Relaxed structures from a DFT study of a regular In-O bond near the interface of amorphous Al2O3 on amorphous In3GaZn2O8

They can include metastable forms and reference structures, such as a clean host or a free molecule. Learned potentials proposed many of the starting structures, and made any amorphous part.

A reaction's end (Al52FGa10HIn30O158Zn20), relaxed in r2SCAN:
272
Lattice="11 0 0 0 11 0 0 0 26.1985" pbc="T T T"
O 5.293 6.904 0.07
O 7.739 9.624 0.146
O 0.306 10.053 0.212
In 8.213 3.574 0.256
Zn 3.558 0.297 0.717
In 2.515 3.689 0.667
Ga 5.627 5.219 0.941
Zn 7.786 0.501 1.009
O 5.971 3.223 1.123
O 9.256 5.074 1.085
In 3.499 7.477 1.119
In 9.454 9.041 1.068
O 1.334 7.746 1.188
In 0.067 6.056 1.385
F 5.697 8.86 1.45
O 3.786 5.167 1.473
O 9.016 2.106 1.601
Zn 10.943 2.298 1.632
O 3.224 9.726 1.82
H 5.861 10.382 1.824
O 3.295 1.983 1.916
Zn 1.298 9.724 1.969
O 6.181 0.205 2.264
O 0.993 3.79 2.297
O 9.418 7.442 2.399
O 0.836 0.728 2.637
O 6.461 5.78 2.62
O 8.88 10.497 2.593
In 5.302 2.128 2.74
Zn 8.391 5.681 2.7
O 3.906 7.231 3.185
Zn 4.104 5.152 3.424
Ga 2.348 1.497 3.478
Zn 8.804 2.695 3.461
Ga 10.316 0.018 3.637
O 0.53 6.427 3.584
O 0.218 9.364 3.66
In 4.165 9.35 3.662
O 7.097 1.926 3.91
O 9.368 4.452 3.995
Ga 10.168 7.663 4.113
O 3.713 0.402 4.217
O 4.726 3.508 4.194
In 7.295 10.679 4.23
In 0.61 4.342 4.295
Zn 2.251 7.046 4.294
O 6.08 8.992 4.302
In 6.389 6.909 4.54
O 9.968 1.526 4.583
O 2.621 5.223 4.811
O 1.786 2.498 4.917
O 8.5 7.144 5
O 2.867 8.653 5.248
Zn 1.108 9.427 5.427
In 6.308 2.881 5.615
O 6.835 4.997 5.636
O 8.945 10.164 5.551
O 10.829 8.007 5.896
Zn 4.378 0.49 6.043
O 6.437 0.513 6.036
In 8.94 4.961 6.056
In 3.129 3.864 6.211
O 5.122 6.905 6.231
O 0.088 4.812 6.268
In 9.157 1.067 6.497
Zn 1.201 1.551 6.574
O 4.524 2.359 6.618
O 8.111 2.962 6.756
In 8.899 8.38 6.863
O 1.159 10.622 6.884
Zn 0.387 6.509 7.089
In 3.88 8.227 7.137
Zn 5.859 5.469 7.294
O 10.621 2.024 7.504
O 9.357 6.381 7.649
O 4.326 10.271 7.575
O 2.129 2.82 7.763
O 1.779 7.725 7.878
O 7.174 8.713 7.967
In 6.451 10.74 8.038
O 4.171 4.707 8.061
Ga 0.935 9.44 8.252
O 8.384 0.54 8.401
In 4.005 2.524 8.716
O 10.176 9.11 8.783
O 5.96 1.699 8.935
In 7.78 2.769 8.871
O 6.824 4.823 8.898
In 0.382 3.006 9.136
O 4.389 8.006 9.226
Zn 8.643 5.575 9.267
O 9.442 3.831 9.725
Zn 2.272 7.489 9.833
In 6.576 8.13 9.908
O 1.826 9.614 9.862
In 3.972 10.07 9.881
O 3.28 1.024 9.97
In 4.811 5.205 10.042
In 9.273 0.071 10.21
O 6.099 10.172 10.179
O 10.891 1.3 10.359
O 1.846 3.752 10.403
O 8.505 7.181 10.409
Ga 10.155 8.036 10.354
O 0.519 6.879 10.614
Zn 1.539 0.427 10.684
O 4.623 3.245 10.718
Zn 5.956 1.633 10.94
O 7.962 1.661 10.895
O 3.208 6.313 11.059
O 6.017 6.478 11.153
O 9.859 9.503 11.522
Ga 3.004 2.798 11.607
In 9.218 2.941 11.912
In 1.427 5.323 11.868
O 3.752 9.519 12.011
Zn 7.876 6.394 12.163
O 2.124 1.324 12.323
In 4.505 7.454 12.324
O 10.862 3.975 12.432
O 7.948 4.535 12.598
O 5.313 1.223 12.691
O 6.263 8.555 12.685
Zn 5.531 10.334 12.81
O 2.93 4.13 12.871
O 10.043 1.383 13.305
Ga 9.939 8.967 13.315
O 8.717 7.57 13.495
Ga 0.863 1.446 13.625
O 0.645 8.385 13.723
In 2.483 9.463 13.664
O 0.892 5.683 13.996
O 3.415 7.519 14.022
Ga 5.902 2.05 14.204
O 5.683 3.894 14.246
Al 10.971 4.224 14.161
Al 7.529 4.218 14.288
O 7.722 2.41 14.427
Zn 3.844 4.482 14.431
In 7.148 8.508 14.595
O 1.353 10.958 14.587
O 0.963 2.897 14.748
O 6.375 10.468 14.66
O 9.428 9.924 14.831
Al 0.766 7.098 14.949
O 9.447 4.499 15.015
In 9.161 1.083 15.226
O 7.285 5.707 15.353
O 3.092 9.392 15.723
O 5.259 1.58 15.928
O 4.063 5.782 15.945
Al 8.98 5.973 15.949
O 10.22 7.256 15.851
Al 3.655 7.643 15.883
O 5.634 7.683 15.947
O 1.934 6.899 16.219
Al 6.163 0.072 16.284
O 3.026 3.555 16.315
Al 9.783 8.958 16.323
Al 1.851 10.534 16.298
Al 5.785 5.859 16.415
Al 1.25 2.67 16.52
O 8.092 8.461 16.622
O 10.41 2.086 16.688
O 7.845 0.403 16.787
Al 2.394 5.232 16.758
O 2.069 1.166 16.886
O 0.306 9.712 16.944
Al 4.551 2.867 16.977
O 0.672 4.348 17.058
O 5.751 4.18 17.235
Al 9.787 3.593 17.409
O 5.514 9.855 17.363
O 8.899 5.172 17.523
Al 6.541 8.292 17.494
O 8.056 2.889 17.807
O 3.882 7.772 17.901
O 6.634 6.413 17.981
Al 7.284 4.46 18.126
O 2.587 10.268 18.188
Al 7.91 1.239 18.348
Al 4.108 9.449 18.345
O 4.198 2.026 18.464
O 2.568 5.357 18.515
Al 2.53 1.147 18.739
Al 0.863 9.615 18.688
O 1.429 2.605 18.816
Al 1.115 4.403 19.11
Al 2.809 7.003 19.082
O 6.465 0.646 19.166
O 10.192 3.509 19.196
O 1.379 8.011 19.227
O 6.841 8.582 19.236
O 10.171 9.095 19.274
O 9.327 0.884 19.356
O 0.8 0.235 19.539
Al 10.876 1.869 19.533
O 0.03 5.772 19.464
Al 7.211 6.871 19.698
O 7.54 4.713 19.88
Al 10.678 7.453 19.935
Al 5.052 1.553 19.981
Al 9.43 5.055 19.985
O 8.92 6.832 20.063
O 4.531 9.563 20.064
Al 9.442 10.347 20.25
Al 6.323 9.998 20.299
O 3.309 0.942 20.451
O 3.489 6.796 20.709
O 1.804 4.324 20.931
O 5.986 6.369 20.882
O 5.883 2.884 20.959
O 7.941 10.217 21.072
O 0.397 1.916 21.28
Al 6.194 4.644 21.318
Al 0.936 0.207 21.435
O 5.574 0.423 21.409
O 2.043 9.842 21.534
Al 3.777 10.468 21.474
O 9.844 4.649 21.663
Al 2.9 5.48 21.708
O 0.153 7.452 21.651
O 10.389 10.416 21.716
Al 4.928 7.503 21.797
O 6.136 8.822 21.976
Al 1.32 3.103 22.11
Al 6.469 1.743 22.272
O 4.319 4.571 22.275
Al 1.71 8.183 22.418
Al 0.082 5.798 22.565
O 8.131 2.316 22.7
O 3.563 8.395 22.691
Al 7.535 9.582 22.665
O 7.18 4.899 22.857
O 1.865 6.321 22.866
O 2.697 2.394 23.033
Al 8.801 4.128 23.004
O 3.979 10.931 23.298
O 0.963 0.409 23.43
O 0.631 4.069 23.373
Al 10.432 9.992 23.406
Al 4.088 3.361 23.522
O 5.161 6.728 23.526
O 8.959 8.896 23.473
O 7.045 0.095 23.592
O 5.54 2.362 23.686
O 9.752 5.936 23.771
Al 2.612 0.818 23.866
O 0.722 8.821 23.884
Al 8.403 1.357 24.191
Al 6.524 5.889 24.236
Al 4.169 7.99 24.301
Al 5.399 10.861 24.386
Al 9.179 7.406 24.469
O 9.784 0.309 24.555
O 9.335 3.433 24.614
O 5.384 9.173 24.892
Al 0.052 3.832 24.989
O 7.508 7.188 25.011
Al 0.471 0.591 25.329
O 3.962 3.429 25.308
O 2.796 8.047 25.382
O 2.274 0.588 25.545
O 6.505 4.605 25.477
O 7.423 1.801 25.61
Al 5.627 2.551 25.582
Al 1.009 8.4 25.626
O 5.062 0.827 25.819
O 10.291 7.68 25.824
O 0.399 2.301 25.894
O 0.986 4.93 26.016
Al 6.464 8.359 26.076

A reaction's end (Al52FGa10HIn30O158Zn20), relaxed in HSE06:
272
Lattice="11 0 0 0 11 0 0 0 26.1985" pbc="T T T"
O 5.231 6.954 0.088
O 0.287 10.086 0.182
In 8.233 3.543 0.319
Zn 3.614 0.296 0.712
Zn 6.933 0.255 0.738
In 2.551 3.643 0.688
Ga 5.626 5.239 0.943
O 9.123 5.201 1.04
In 9.319 9.189 1.03
O 5.988 3.231 1.103
In 3.4 7.418 1.101
In 10.893 6.252 1.249
O 1.292 7.8 1.153
O 3.78 5.164 1.458
Zn 0.01 2.256 1.572
F 6.776 8.208 1.589
O 9.148 2.272 1.662
O 3.277 9.648 1.699
O 3.38 1.94 1.856
Zn 1.324 9.765 1.93
O 5.929 0.123 2.413
O 9.447 7.542 2.351
O 1.293 3.416 2.497
O 0.861 0.689 2.584
O 8.858 10.507 2.613
In 5.365 2.115 2.726
O 6.419 5.664 2.683
Zn 8.383 5.742 2.725
H 6.407 8.698 2.98
O 3.914 7.295 3.133
Ga 2.267 1.711 3.398
Zn 4.096 5.105 3.41
Zn 8.885 2.701 3.5
O 0.548 6.421 3.506
Ga 10.344 0.028 3.553
In 4.116 9.491 3.586
O 0.245 9.377 3.653
O 7.159 1.994 3.943
O 6.16 8.871 3.93
O 9.416 4.489 4.003
Ga 10.196 7.689 4.063
In 7.29 10.804 4.135
O 3.458 0.387 4.249
O 4.718 3.451 4.161
Zn 2.284 7.063 4.232
In 0.639 4.391 4.272
O 10.013 1.458 4.606
In 6.388 6.765 4.569
O 2.668 5.256 4.828
O 8.483 7.124 4.918
O 1.776 2.551 4.993
O 2.907 8.665 5.217
Zn 1.139 9.443 5.412
In 6.266 2.857 5.614
O 8.789 10.167 5.588
O 6.835 4.955 5.684
O 6.262 0.423 5.925
O 10.795 8.028 5.854
Zn 4.241 0.522 6.017
In 8.96 4.898 6.055
O 0.113 4.84 6.247
O 5.191 6.98 6.242
In 3.051 3.877 6.263
In 9.19 1.028 6.506
Zn 1.169 1.565 6.584
O 4.487 2.389 6.624
O 8.082 2.904 6.738
In 8.85 8.362 6.791
O 1.085 10.627 6.883
Zn 0.347 6.545 7.06
In 3.852 8.237 7.118
Zn 5.835 5.473 7.311
O 10.585 2.08 7.5
O 9.306 6.367 7.597
O 4.286 10.271 7.566
O 2.113 2.806 7.819
O 1.756 7.745 7.849
O 7.155 8.719 7.917
In 6.42 10.74 7.964
O 4.143 4.732 8.063
Ga 0.905 9.449 8.252
O 8.349 0.53 8.389
In 4.002 2.51 8.717
O 10.158 9.104 8.781
O 5.957 1.695 8.916
In 7.775 2.759 8.851
O 6.803 4.807 8.902
In 0.356 2.99 9.162
Zn 8.618 5.573 9.245
O 4.368 7.993 9.181
O 9.417 3.825 9.718
Zn 2.232 7.501 9.817
In 6.55 8.117 9.825
O 1.829 9.609 9.842
In 3.971 10.052 9.851
O 3.312 1 9.964
In 4.771 5.217 10.039
O 6.083 10.14 10.126
In 9.255 0.08 10.194
O 10.908 1.243 10.302
Ga 10.116 8.05 10.349
O 1.794 3.784 10.416
O 8.473 7.184 10.385
O 0.484 6.898 10.616
Zn 1.573 0.43 10.68
O 4.584 3.259 10.7
Zn 5.94 1.623 10.918
O 7.967 1.673 10.886
O 3.179 6.335 11.047
O 5.973 6.516 11.11
O 9.817 9.511 11.518
Ga 2.968 2.861 11.607
In 9.167 2.973 11.935
In 1.386 5.352 11.861
O 3.727 9.527 12.015
Zn 7.827 6.441 12.157
O 2.111 1.378 12.307
In 4.471 7.472 12.305
O 10.829 3.982 12.425
O 7.919 4.573 12.609
O 5.354 1.218 12.688
O 6.214 8.531 12.739
Zn 5.514 10.326 12.827
O 2.917 4.191 12.863
O 10.049 1.419 13.317
Ga 9.921 8.984 13.314
O 8.689 7.606 13.499
Ga 0.869 1.468 13.625
O 0.63 8.406 13.734
In 2.477 9.449 13.678
O 0.846 5.708 13.967
O 3.413 7.522 14.024
Al 10.955 4.235 14.149
Ga 5.914 2.051 14.203
O 5.678 3.891 14.26
Al 7.517 4.235 14.295
O 7.729 2.428 14.412
Zn 3.842 4.487 14.434
In 7.127 8.515 14.612
O 1.391 10.982 14.575
O 0.968 2.926 14.743
O 6.382 10.476 14.672
O 9.446 9.956 14.832
Al 0.755 7.105 14.945
O 9.44 4.513 15.008
In 9.164 1.108 15.221
O 7.282 5.711 15.369
O 3.082 9.388 15.73
O 10.21 7.268 15.848
O 5.274 1.59 15.928
Al 8.982 5.977 15.946
Al 3.647 7.639 15.884
O 4.066 5.789 15.96
O 5.635 7.684 15.964
O 1.928 6.883 16.205
Al 6.178 0.084 16.291
O 3.035 3.564 16.316
Al 9.784 8.974 16.309
Al 1.852 10.547 16.294
Al 5.785 5.868 16.43
Al 1.248 2.685 16.513
O 8.091 8.488 16.617
O 10.41 2.111 16.676
O 7.856 0.434 16.781
Al 2.402 5.235 16.774
O 2.06 1.179 16.888
O 0.31 9.72 16.939
Al 4.565 2.88 16.973
O 0.685 4.351 17.076
O 5.763 4.191 17.246
Al 9.8 3.605 17.426
O 5.525 9.862 17.364
O 8.915 5.182 17.521
Al 6.55 8.297 17.498
O 8.071 2.909 17.82
O 3.876 7.78 17.902
O 6.65 6.418 17.989
Al 7.301 4.481 18.123
O 2.591 10.283 18.179
Al 7.927 1.258 18.343
Al 4.109 9.458 18.329
O 4.209 2.036 18.455
O 2.57 5.368 18.529
Al 2.54 1.16 18.731
Al 0.869 9.621 18.679
O 1.438 2.61 18.83
Al 1.117 4.408 19.117
Al 2.814 7.014 19.091
O 6.482 0.66 19.152
O 10.206 3.518 19.21
O 1.386 8.021 19.227
O 6.847 8.58 19.237
O 9.344 0.893 19.346
O 10.182 9.096 19.268
O 0.81 0.235 19.542
Al 10.894 1.875 19.543
O 0.035 5.778 19.474
Al 7.225 6.875 19.706
O 7.554 4.73 19.879
Al 10.693 7.46 19.941
Al 5.071 1.564 19.966
Al 9.445 5.064 20.007
O 4.544 9.586 20.042
O 8.932 6.837 20.081
Al 9.461 10.356 20.233
Al 6.331 10.013 20.273
O 3.329 0.957 20.434
O 3.502 6.806 20.714
O 1.799 4.334 20.945
O 6.004 6.376 20.9
O 5.906 2.89 20.951
O 7.952 10.218 21.043
O 0.411 1.916 21.285
Al 6.218 4.646 21.305
Al 0.954 0.205 21.433
O 5.592 0.438 21.39
Al 3.8 10.493 21.443
O 2.079 9.85 21.541
O 0.183 7.451 21.649
O 9.862 4.641 21.684
Al 2.909 5.486 21.705
O 10.405 10.416 21.697
Al 4.937 7.504 21.821
O 6.129 8.841 21.98
Al 1.319 3.11 22.121
Al 6.48 1.75 22.271
O 4.324 4.573 22.27
Al 1.734 8.182 22.429
Al 0.108 5.8 22.568
Al 7.545 9.592 22.631
O 8.145 2.303 22.722
O 3.572 8.369 22.73
O 7.211 4.873 22.838
O 1.879 6.316 22.87
O 2.708 2.386 23.011
Al 8.823 4.089 23.015
O 4.007 10.933 23.271
O 0.986 0.409 23.407
O 0.661 4.074 23.406
O 8.959 8.893 23.43
Al 10.427 9.994 23.38
Al 4.086 3.357 23.505
O 5.18 6.715 23.534
O 7.042 0.091 23.57
O 5.546 2.38 23.67
Al 2.633 0.808 23.837
O 9.81 5.957 23.786
O 0.71 8.833 23.869
Al 8.4 1.333 24.21
Al 6.539 5.843 24.195
Al 4.165 7.939 24.345
Al 5.408 10.807 24.348
Al 9.188 7.418 24.432
O 9.805 0.314 24.507
O 9.344 3.455 24.645
Al 0.061 3.822 25.013
O 7.519 7.14 24.954
O 5.351 9.151 24.961
Al 0.506 0.577 25.284
O 3.951 3.397 25.291
O 2.743 7.983 25.356
O 2.325 0.53 25.508
Al 5.659 2.619 25.544
O 6.457 4.603 25.461
O 7.426 1.823 25.608
Al 0.985 8.465 25.614
O 5.177 0.797 25.811
O 0.471 2.278 25.841
O 10.234 7.763 25.82
Al 6.539 8.261 26.025
O 7.692 9.69 26.091
O 0.906 4.852 26.191

A reaction's end (Al52FGa10HIn30O158Zn20), relaxed in HSE06:
272
Lattice="11 0 0 0 11 0 0 0 26.1985" pbc="T T T"
O 5.285 6.92 0.055
O 7.759 9.639 0.109
O 0.293 10.055 0.196
In 8.213 3.569 0.256
Zn 3.58 0.264 0.693
In 2.568 3.649 0.715
Ga 5.638 5.232 0.942
Zn 7.776 0.506 1.006
O 5.994 3.211 1.111
O 9.273 5.023 1.14
In 3.504 7.487 1.117
In 9.45 9.081 1.055
O 1.338 7.777 1.163
In 10.973 6.19 1.281
F 5.768 8.849 1.446
O 3.804 5.16 1.472
O 9.02 2.097 1.591
Zn 10.949 2.191 1.603
O 3.25 9.684 1.794
H 5.891 10.35 1.843
O 3.365 1.922 1.863
Zn 1.318 9.741 1.972
O 6.196 0.188 2.259
O 9.42 7.457 2.349
O 1.228 3.376 2.478
O 6.465 5.792 2.617
O 8.877 10.483 2.6
O 0.837 0.646 2.651
In 5.317 2.103 2.723
Zn 8.394 5.658 2.735
O 3.894 7.234 3.17
Ga 2.279 1.645 3.412
Zn 4.108 5.137 3.432
Zn 8.815 2.642 3.465
O 0.52 6.362 3.5
O 0.205 9.316 3.658
In 4.121 9.379 3.675
Ga 10.313 10.972 3.653
O 7.093 1.905 3.912
O 9.383 4.405 4
Ga 10.177 7.63 4.073
O 3.656 0.426 4.188
O 4.742 3.481 4.154
In 7.28 10.671 4.242
In 0.612 4.314 4.281
Zn 2.241 7.01 4.252
O 6.042 9.007 4.287
In 6.379 6.93 4.528
O 9.967 1.477 4.594
O 2.62 5.198 4.818
O 8.491 7.135 4.932
O 1.789 2.486 4.992
O 2.84 8.622 5.23
Zn 1.089 9.395 5.436
In 6.293 2.883 5.591
O 6.839 4.99 5.623
O 8.922 10.158 5.562
O 10.809 7.961 5.86
Zn 4.364 0.512 6.001
O 6.427 0.516 6.036
In 8.936 4.916 6.045
In 3.072 3.846 6.248
O 0.08 4.812 6.236
O 5.123 6.909 6.21
In 9.152 1.056 6.512
Zn 1.187 1.526 6.61
O 4.521 2.381 6.615
O 8.086 2.944 6.751
In 8.893 8.352 6.82
O 1.106 10.595 6.888
Zn 0.363 6.497 7.081
In 3.87 8.225 7.103
Zn 5.839 5.452 7.269
O 10.595 2.054 7.497
O 4.332 10.256 7.532
O 9.32 6.354 7.612
O 2.123 2.794 7.815
O 1.763 7.715 7.862
O 7.178 8.71 7.908
In 6.446 10.735 8.021
O 4.153 4.702 8.058
Ga 0.918 9.422 8.261
O 8.373 0.538 8.419
In 4.013 2.499 8.712
O 10.167 9.073 8.768
In 7.769 2.768 8.862
O 6.8 4.817 8.888
O 5.965 1.696 8.955
In 0.354 2.984 9.155
O 4.384 7.983 9.17
Zn 8.621 5.566 9.25
O 9.417 3.818 9.727
Zn 2.231 7.486 9.819
In 6.557 8.089 9.807
O 1.839 9.594 9.849
O 3.326 0.972 9.938
In 3.983 10.029 9.852
In 4.771 5.22 10.021
O 6.097 10.108 10.136
In 9.259 0.103 10.234
O 10.927 1.242 10.308
O 1.78 3.797 10.416
O 8.474 7.177 10.392
Ga 10.113 8.047 10.351
O 0.481 6.899 10.631
Zn 1.594 0.429 10.673
O 4.569 3.265 10.705
Zn 5.931 1.659 10.948
O 7.964 1.684 10.914
O 3.181 6.332 11.046
O 5.972 6.507 11.111
O 9.819 9.511 11.521
Ga 2.953 2.889 11.613
In 1.376 5.364 11.872
In 9.166 2.985 11.952
O 3.738 9.521 12.018
Zn 7.821 6.451 12.169
O 2.119 1.391 12.3
In 4.475 7.462 12.31
O 10.83 3.987 12.441
O 7.918 4.582 12.623
O 5.358 1.211 12.705
O 6.216 8.516 12.757
Zn 5.523 10.317 12.832
O 2.911 4.209 12.874
O 10.055 1.415 13.319
Ga 9.927 8.987 13.322
O 8.696 7.609 13.508
Ga 0.876 1.47 13.622
O 0.634 8.41 13.744
In 2.485 9.446 13.682
O 0.843 5.713 13.981
O 3.416 7.52 14.03
Ga 5.919 2.047 14.217
Al 10.959 4.237 14.165
O 5.679 3.888 14.27
Al 7.516 4.237 14.308
O 7.734 2.43 14.42
Zn 3.844 4.486 14.445
In 7.131 8.513 14.625
O 1.405 10.986 14.573
O 0.972 2.924 14.748
O 6.388 10.476 14.68
O 9.451 9.959 14.839
O 9.443 4.512 15.025
Al 0.755 7.11 14.958
In 9.169 1.109 15.228
O 7.284 5.713 15.38
O 3.086 9.388 15.735
O 5.278 1.59 15.941
O 10.211 7.272 15.86
Al 3.65 7.639 15.892
O 4.068 5.79 15.969
Al 8.983 5.98 15.959
O 5.636 7.685 15.975
O 1.93 6.886 16.215
Al 6.183 0.083 16.301
O 3.038 3.564 16.321
Al 9.786 8.979 16.319
Al 1.857 10.55 16.297
Al 5.786 5.869 16.442
Al 1.25 2.685 16.519
O 8.092 8.492 16.626
O 10.412 2.113 16.682
O 7.86 0.436 16.789
Al 2.403 5.236 16.78
O 2.062 1.181 16.894
O 0.314 9.724 16.943
Al 4.567 2.881 16.983
O 0.686 4.354 17.075
O 5.764 4.192 17.257
Al 9.801 3.608 17.428
O 5.526 9.864 17.372
O 8.917 5.186 17.534
Al 6.55 8.3 17.506
O 8.073 2.912 17.827
O 3.877 7.782 17.912
O 6.653 6.42 17.996
Al 7.302 4.482 18.138
O 2.593 10.286 18.186
Al 4.11 9.46 18.338
Al 7.927 1.262 18.352
O 4.207 2.038 18.464
O 2.57 5.367 18.534
Al 2.54 1.163 18.74
Al 0.872 9.627 18.684
O 1.44 2.615 18.835
Al 1.118 4.41 19.127
Al 2.812 7.013 19.096
O 6.481 0.666 19.16
O 10.21 3.523 19.212
O 1.386 8.026 19.233
O 6.847 8.584 19.243
O 10.183 9.103 19.27
O 9.345 0.899 19.355
O 0.81 0.242 19.546
Al 10.894 1.881 19.549
O 0.039 5.783 19.478
Al 7.227 6.877 19.711
O 7.558 4.735 19.892
Al 10.692 7.466 19.943
Al 5.068 1.567 19.976
Al 9.446 5.069 20.006
O 8.934 6.844 20.081
O 4.542 9.59 20.052
Al 9.459 10.359 20.238
Al 6.332 10.013 20.288
O 3.327 0.96 20.444
O 3.496 6.802 20.72
O 5.998 6.377 20.892
O 5.896 2.906 20.958
O 1.8 4.338 20.958
O 7.955 10.22 21.054
O 0.414 1.923 21.291
Al 6.213 4.659 21.332
Al 0.95 0.212 21.437
O 5.596 0.447 21.4
O 2.067 9.854 21.54
Al 3.793 10.493 21.455
O 9.867 4.649 21.68
Al 2.907 5.489 21.722
O 0.176 7.461 21.654
O 10.403 10.418 21.702
Al 4.937 7.509 21.806
O 6.136 8.839 21.962
Al 1.319 3.115 22.135
Al 6.479 1.77 22.268
O 4.321 4.578 22.294
Al 1.729 8.189 22.422
Al 0.098 5.808 22.57
Al 7.54 9.589 22.641
O 8.14 2.329 22.72
O 3.57 8.382 22.706
O 7.197 4.909 22.869
O 1.87 6.327 22.879
O 2.703 2.399 23.044
Al 8.823 4.151 23.031
O 3.995 10.939 23.272
O 0.974 0.413 23.412
O 0.652 4.08 23.417
O 8.96 8.897 23.448
Al 10.432 9.987 23.382
Al 4.095 3.362 23.532
O 5.184 6.735 23.524
O 7.054 0.091 23.576
O 5.55 2.371 23.684
O 9.759 5.96 23.759
Al 2.625 0.811 23.851
O 0.725 8.834 23.879
Al 8.391 1.327 24.178
Al 6.537 5.899 24.246
Al 4.184 7.979 24.312
Al 5.409 10.858 24.359
O 9.789 0.3 24.519
Al 9.182 7.423 24.452
O 9.352 3.477 24.641
O 5.391 9.178 24.882
Al 0.071 3.797 25.028
O 7.522 7.2 25.012
Al 0.482 0.564 25.289
O 3.973 3.418 25.315
O 2.801 8.042 25.376
O 2.282 0.534 25.517
O 6.524 4.634 25.496
O 7.436 1.802 25.596
Al 5.633 2.535 25.581
Al 1.028 8.439 25.618
O 5.077 0.815 25.79
O 10.299 7.686 25.813
O 0.398 2.248 25.878
Al 6.475 8.371 26.064
O 0.958 4.833 26.166
